Relaxed structures from a DFT study of TiCl4 adsorbed on bare Nb(110)

They can include metastable forms and reference structures, such as a clean host or a free molecule. Learned potentials proposed many of the starting structures, and made any amorphous part.

A slab (Cl4Nb64Ti), relaxed in r2SCAN+rVV10 with the first 32 atoms held:
69
Lattice="11.4108 0 0 -3.8036 10.7582 0 0 0 28" pbc="T T F"
Nb 0.951 1.345 5
Nb 3.804 1.345 5
Nb 6.656 1.345 5
Nb 9.509 1.345 5
Nb 0 4.034 5
Nb 2.853 4.034 5
Nb 5.705 4.034 5
Nb 8.558 4.034 5
Nb -0.951 6.724 5
Nb 1.902 6.724 5
Nb 4.755 6.724 5
Nb 7.607 6.724 5
Nb -1.902 9.413 5
Nb 0.951 9.413 5
Nb 3.804 9.413 5
Nb 6.656 9.413 5
Nb 0 0 7.329
Nb 2.853 0 7.329
Nb 5.705 0 7.329
Nb 8.558 0 7.329
Nb -0.951 2.689 7.329
Nb 1.902 2.689 7.329
Nb 4.755 2.689 7.329
Nb 7.607 2.689 7.329
Nb -1.902 5.379 7.329
Nb 0.951 5.379 7.329
Nb 3.804 5.379 7.329
Nb 6.656 5.379 7.329
Nb -2.853 8.069 7.329
Nb 0 8.069 7.329
Nb 2.853 8.069 7.329
Nb 5.705 8.069 7.329
Nb 0.96 1.347 9.605
Nb 3.787 1.351 9.636
Nb 0.024 4.016 9.634
Nb 4.739 6.697 9.589
Nb 3.777 9.458 9.637
Nb 9.524 1.332 9.66
Nb 6.65 1.362 9.652
Nb 2.866 4.042 9.697
Nb 5.732 4.017 9.678
Nb 8.588 4.014 9.685
Nb -0.936 6.722 9.683
Nb 1.872 6.748 9.683
Nb 7.641 6.712 9.698
Nb -1.921 9.422 9.656
Nb 0.915 9.435 9.664
Nb 6.665 9.413 9.653
Nb 5.677 8.137 11.773
Nb 2.784 0.033 11.896
Nb 5.637 0.081 11.906
Nb 8.475 0.078 11.945
Nb -0.847 2.643 11.91
Nb 1.911 2.648 11.906
Nb 7.716 2.596 11.893
Nb -1.752 5.285 11.939
Nb 0.964 5.353 11.941
Nb 3.825 5.42 11.925
Nb -0.092 8.131 11.893
Nb 2.781 8.206 11.92
Nb 0.039 0.036 11.989
Nb 4.776 2.695 11.951
Nb 6.703 5.379 12.009
Nb -2.807 8.08 12.052
Ti 4.89 7.037 13.84
Cl 8.361 6.248 13.888
Cl 2.436 6.553 13.903
Cl 6.654 9.144 13.91
Cl 5.218 4.543 13.988

A slab (Cl4Nb64Ti), relaxed in rev-vdW-DF2 with the first 32 atoms held:
69
Lattice="11.4062 0 0 -3.8021 10.7539 0 0 0 27.9888" pbc="T T F"
Nb 0.951 1.345 4.998
Nb 3.803 1.345 4.998
Nb 6.653 1.345 4.998
Nb 9.505 1.345 4.998
Nb 0 4.032 4.998
Nb 2.852 4.032 4.998
Nb 5.703 4.032 4.998
Nb 8.555 4.032 4.998
Nb -0.951 6.721 4.998
Nb 1.901 6.721 4.998
Nb 4.753 6.721 4.998
Nb 7.604 6.721 4.998
Nb -1.901 9.409 4.998
Nb 0.951 9.409 4.998
Nb 3.803 9.409 4.998
Nb 6.653 9.409 4.998
Nb 0 0 7.326
Nb 2.852 0 7.326
Nb 5.703 0 7.326
Nb 8.555 0 7.326
Nb -0.951 2.688 7.326
Nb 1.901 2.688 7.326
Nb 4.753 2.688 7.326
Nb 7.604 2.688 7.326
Nb -1.901 5.377 7.326
Nb 0.951 5.377 7.326
Nb 3.803 5.377 7.326
Nb 6.653 5.377 7.326
Nb -2.852 8.066 7.326
Nb 0 8.066 7.326
Nb 2.852 8.066 7.326
Nb 5.703 8.066 7.326
Nb 0.951 1.344 9.607
Nb 3.794 1.339 9.629
Nb 9.514 1.349 9.629
Nb -0.002 4.023 9.628
Nb -1.899 9.42 9.629
Nb 6.654 1.344 9.662
Nb 2.862 4.048 9.69
Nb 5.727 4.015 9.685
Nb 8.566 4.025 9.678
Nb -0.95 6.721 9.661
Nb 1.876 6.738 9.685
Nb 4.753 6.721 9.687
Nb 7.629 6.704 9.685
Nb 0.94 9.417 9.678
Nb 3.778 9.428 9.685
Nb 6.643 9.395 9.691
Nb 0.019 0.026 11.878
Nb 2.801 0.036 11.898
Nb 5.607 0.078 11.916
Nb 8.539 0.054 11.918
Nb 4.769 2.636 11.918
Nb 7.7 2.611 11.917
Nb -0.899 2.653 11.898
Nb 1.883 2.663 11.877
Nb -1.796 5.313 11.917
Nb 3.775 5.34 11.939
Nb 0.894 5.377 11.917
Nb -2.794 8.066 11.918
Nb -0.105 8.13 11.917
Nb 5.73 8.103 11.939
Nb 6.75 5.309 12.01
Nb 2.755 8.133 12.01
Ti 4.752 6.722 13.929
Cl 5.232 4.293 13.966
Cl 2.304 6.362 13.967
Cl 7.201 7.082 13.967
Cl 4.273 9.151 13.966

A slab (Cl4Nb64Ti), relaxed in vdW-DF2 with the first 32 atoms held:
69
Lattice="11.7131 0 0 -3.9044 11.0433 0 0 0 28.742" pbc="T T F"
Nb 0.976 1.381 5.133
Nb 3.905 1.381 5.133
Nb 6.832 1.381 5.133
Nb 9.761 1.381 5.133
Nb 0 4.141 5.133
Nb 2.929 4.141 5.133
Nb 5.856 4.141 5.133
Nb 8.785 4.141 5.133
Nb -0.976 6.902 5.133
Nb 1.952 6.902 5.133
Nb 4.881 6.902 5.133
Nb 7.809 6.902 5.133
Nb -1.952 9.662 5.133
Nb 0.976 9.662 5.133
Nb 3.905 9.662 5.133
Nb 6.832 9.662 5.133
Nb 0 0 7.523
Nb 2.929 0 7.523
Nb 5.856 0 7.523
Nb 8.785 0 7.523
Nb -0.976 2.76 7.523
Nb 1.952 2.76 7.523
Nb 4.881 2.76 7.523
Nb 7.809 2.76 7.523
Nb -1.952 5.521 7.523
Nb 0.976 5.521 7.523
Nb 3.905 5.521 7.523
Nb 6.832 5.521 7.523
Nb -2.929 8.283 7.523
Nb 0 8.283 7.523
Nb 2.929 8.283 7.523
Nb 5.856 8.283 7.523
Nb 0.976 1.381 9.86
Nb 3.895 1.379 9.885
Nb 6.833 1.38 9.916
Nb 9.77 1.382 9.885
Nb 0.001 4.132 9.885
Nb 5.882 4.123 9.948
Nb 8.799 4.131 9.927
Nb 2.941 4.158 9.944
Nb -0.976 6.902 9.915
Nb 1.927 6.92 9.948
Nb 4.881 6.902 9.941
Nb 7.834 6.884 9.948
Nb 6.821 9.646 9.944
Nb -1.953 9.672 9.885
Nb 0.962 9.673 9.927
Nb 3.879 9.681 9.949
Nb 0.02 0.027 12.178
Nb 2.874 0.039 12.205
Nb 5.754 0.085 12.214
Nb 8.774 0.054 12.232
Nb -0.921 2.723 12.205
Nb 1.933 2.735 12.178
Nb 4.893 2.708 12.232
Nb 7.912 2.677 12.214
Nb -1.838 5.453 12.215
Nb 0.921 5.517 12.231
Nb 3.884 5.494 12.245
Nb -2.872 8.287 12.231
Nb 5.877 8.311 12.245
Nb -0.114 8.352 12.215
Nb 6.949 5.44 12.299
Nb 2.813 8.364 12.299
Ti 4.88 6.903 14.313
Cl 5.366 4.416 14.411
Cl 2.375 6.529 14.411
Cl 7.386 7.276 14.412
Cl 4.395 9.39 14.41
